Relaxed surfaces of MgCdTe2 (P-4m2)

Miller indices refer to the conventional cell with roughly a = 4.6 Å, c = 6.5 Å. A slab's termination, or an adsorbate's site, needn't be the most stable one. Unless it was free, the lattice is the bulk crystal's, which may come from another functional.

A (112) slab (7 Cd, 7 Mg and 14 Te atoms), relaxed in r2SCAN+rVV10:
28
Lattice="6.4895 0 0 0 9.1523 0 0 0 28.1588" pbc="T T F"
Te 1.526 4.584 7.037
Te 1.572 9.125 6.967
Cd 2.842 2.281 7.795
Mg 2.859 6.851 7.757
Mg 0.091 4.554 9.397
Cd 0.143 9.131 9.375
Te 4.967 6.83 9.502
Te 4.97 2.277 9.58
Te 1.689 4.515 11.725
Mg 3.325 2.251 11.831
Cd 3.327 6.829 11.814
Te 1.687 9.14 11.787
Te 4.966 2.219 14.062
Cd 0.118 4.526 14.079
Te 4.966 6.832 14.096
Mg 0.092 9.102 14.079
Cd 3.327 2.223 16.345
Mg 3.325 6.801 16.328
Te 1.689 4.536 16.434
Te 1.687 9.063 16.372
Te 4.97 6.774 18.579
Te 4.967 2.221 18.657
Mg 0.091 4.498 18.762
Cd 0.143 9.072 18.784
Mg 2.859 2.201 20.401
Cd 2.842 6.77 20.364
Te 1.526 4.467 21.121
Te 1.572 9.079 21.192

A (100) slab (3 Cd, 3 Mg and 6 Te atoms), relaxed in r2SCAN+rVV10 with the first 4 atoms held:
12
Lattice="4.5888 0 0 0 6.4538 0 0 0 25.8519" pbc="T T F"
Mg 0 0 11.779
Te 2.294 1.578 11.779
Cd 2.294 3.227 14.073
Te 0 4.876 14.073
Te 2.294 1.724 6.974
Mg 0 0.448 7.712
Cd 2.294 3.149 9.389
Te 0 4.834 9.518
Te 2.294 1.522 16.327
Mg 0 6.389 16.453
Cd 2.294 3.68 18.066
Te 0 4.999 18.845

A (001) slab (4 Cd, 4 Mg and 8 Te atoms), relaxed in r2SCAN+rVV10:
16
Lattice="6.4895 0 0 0 6.4895 0 0 0 27.2875" pbc="T T F"
Cd 3.245 0 8.762
Te 5.107 1.863 8.788
Te 1.382 4.627 8.788
Mg 0 0 10.405
Mg 3.245 3.245 10.405
Te 1.677 1.568 12
Te 4.813 4.921 12
Cd 0 3.245 13.528
Cd 3.245 0 13.76
Te 4.921 1.677 15.288
Te 1.568 4.813 15.288
Mg 0 0 16.883
Mg 3.245 3.245 16.883
Te 1.863 1.382 18.5
Cd 0 3.245 18.526
Te 4.627 5.107 18.5
